Relaxed structures: I4/mmm In(110) on Pm-3m YMg(110)

11 cells of In(110) on 6 of YMg(110), with [3-31] along [001]; the film is strained by +3.6% and −2.4% in the plane and −0.7% along its normal. The learned potential PET-MAD placed the film on the substrate, for up to three pairs of terminations. DFT then relaxed up to 6 Å on each side of the interface, with the rest of the substrate held and the rest of the film rigid, and the same atoms of each slab alone.

The interface (In55Mg30Y30), relaxed in r2SCAN+rVV10:
115
Lattice="-7.6049 0 0 -3.8025 -16.1325 0 0 0 35.84" pbc="T T F"
Mg -9.508 -13.453 6.679
Mg -5.705 -13.453 6.679
Mg -5.705 -8.076 6.679
Mg -1.903 -8.076 6.679
Mg -5.705 -2.698 6.679
Mg -1.903 -2.698 6.679
Y -7.606 -10.766 6.839
Y -3.804 -10.766 6.839
Y -7.606 -5.388 6.839
Y -3.804 -5.388 6.839
Y -7.606 -0.011 6.839
Y -3.804 -0.011 6.839
Y -7.609 -13.445 9.348
Y -3.807 -13.445 9.348
Y -7.609 -8.068 9.348
Y -3.807 -8.068 9.348
Y -7.609 -2.69 9.348
Y -3.807 -2.69 9.348
Mg -9.506 -10.755 9.435
Mg -5.704 -10.755 9.435
Mg -5.704 -5.378 9.435
Mg -1.901 -5.378 9.435
Mg -5.704 0 9.435
Mg -1.901 0 9.435
Mg -9.506 -13.444 12.064
Mg -5.704 -13.444 12.064
Y -7.605 -10.755 12.064
Y -3.803 -10.755 12.064
Mg -5.704 -8.066 12.064
Mg -1.901 -8.066 12.064
Y -7.605 -5.378 12.064
Y -3.803 -5.378 12.064
Mg -5.704 -2.689 12.064
Mg -1.901 -2.689 12.064
Y -3.803 0 12.064
Y 0 0 12.064
Y -7.616 -13.45 14.745
Y -3.783 -13.48 14.735
Mg -9.51 -10.771 14.693
Mg -5.677 -10.789 14.711
Mg -5.771 -5.386 14.696
Mg -1.851 -5.401 14.702
Y -7.612 -2.685 14.743
Y -3.794 -2.704 14.746
Y -7.6 -8.09 14.75
Y -3.809 -8.094 14.784
Mg -5.656 -0.026 14.78
Mg -1.952 -0.002 14.761
Y -3.834 -5.266 17.199
Y -7.588 -10.566 17.295
Y -3.842 -15.992 17.357
Mg -5.902 -13.423 17.427
Y -3.734 -10.988 17.361
Mg -9.232 -13.473 17.534
Mg -5.411 -8.132 17.542
Mg -2.183 -8.105 17.507
Y -7.63 -5.632 17.45
Mg -5.961 -2.716 17.465
Mg -1.676 -2.748 17.487
Y -3.78 -0.203 17.551
In -7.652 -8.17 19.635
In -3.829 -13.539 19.72
In -3.925 -3.012 19.668
In -5.687 -10.707 19.805
In -2.313 -5.953 19.793
In -5.459 -5.934 19.783
In -9.242 -11.039 19.871
In -5.929 -0.406 19.899
In -7.354 -13.99 20.024
In -7.687 -3.599 20.027
In -1.674 -0.695 19.999
In -3.51 -10.258 21.982
In -4.321 -7.379 22.149
In -9.475 -13.206 22.213
In -4.02 -0.171 22.224
In -4.721 -14.938 22.309
In -2.526 -3.138 22.282
In -6.192 -12.177 22.355
In -7.507 -9.211 22.374
In -5.753 -4.541 22.4
In -7.129 -1.669 22.35
In -8.835 -6.189 22.458
In -10.019 -15.744 24.64
In -6.908 -14.278 24.64
In -3.797 -12.811 24.64
In -8.291 -11.345 24.64
In -5.179 -9.878 24.64
In -2.068 -8.411 24.64
In -6.562 -6.945 24.64
In -3.451 -5.478 24.64
In -7.945 -4.012 24.64
In -4.834 -2.545 24.64
In -1.723 -1.078 24.64
In -4.66 -15.016 26.959
In -9.154 -13.55 26.959
In -6.043 -12.083 26.959
In -2.932 -10.617 26.959
In -7.425 -9.15 26.959
In -4.314 -7.683 26.959
In -8.808 -6.217 26.959
In -5.697 -4.75 26.959
In -2.586 -3.284 26.959
In -7.08 -1.817 26.959
In -3.969 -0.35 26.959
In -10.018 -15.746 29.278
In -6.907 -14.279 29.278
In -3.796 -12.812 29.278
In -8.289 -11.346 29.278
In -5.178 -9.879 29.278
In -2.067 -8.413 29.278
In -6.561 -6.946 29.278
In -3.45 -5.479 29.278
In -7.944 -4.013 29.278
In -4.833 -2.546 29.278
In -1.722 -1.08 29.278

The strained slab of I4/mmm In(110) alone (In55), relaxed in r2SCAN+rVV10:
55
Lattice="-7.6049 0 0 -3.8025 -16.1325 0 0 0 22.4" pbc="T T F"
In -10.034 -15.663 6.516
In -6.943 -14.214 6.519
In -3.829 -12.739 6.513
In -8.32 -11.275 6.515
In -5.217 -9.81 6.514
In -2.093 -8.34 6.517
In -6.588 -6.872 6.517
In -3.478 -5.409 6.519
In -7.963 -3.939 6.518
In -4.863 -2.475 6.518
In -1.742 -1.007 6.514
In -4.689 -14.924 8.893
In -9.187 -13.453 8.899
In -6.074 -11.994 8.892
In -2.966 -10.523 8.891
In -7.458 -9.059 8.896
In -4.347 -7.596 8.892
In -8.837 -6.124 8.895
In -5.725 -4.659 8.9
In -2.613 -3.193 8.891
In -7.108 -1.72 8.893
In -3.996 -0.262 8.897
In -10.066 -15.609 11.205
In -6.955 -14.143 11.205
In -3.843 -12.676 11.205
In -8.337 -11.21 11.205
In -5.226 -9.743 11.205
In -2.115 -8.277 11.205
In -6.609 -6.81 11.205
In -3.498 -5.343 11.205
In -7.992 -3.877 11.205
In -4.88 -2.41 11.205
In -1.769 -0.943 11.205
In -4.707 -14.882 13.524
In -9.2 -13.415 13.524
In -6.089 -11.948 13.524
In -2.978 -10.482 13.524
In -7.472 -9.015 13.524
In -4.361 -7.548 13.524
In -8.855 -6.082 13.524
In -5.744 -4.615 13.524
In -2.633 -3.149 13.524
In -7.126 -1.682 13.524
In -4.015 -0.216 13.524
In -10.064 -15.611 15.843
In -6.953 -14.144 15.843
In -3.842 -12.677 15.843
In -8.336 -11.211 15.843
In -5.225 -9.744 15.843
In -2.114 -8.278 15.843
In -6.608 -6.811 15.843
In -3.497 -5.345 15.843
In -7.99 -3.878 15.843
In -4.879 -2.411 15.843
In -1.768 -0.945 15.843
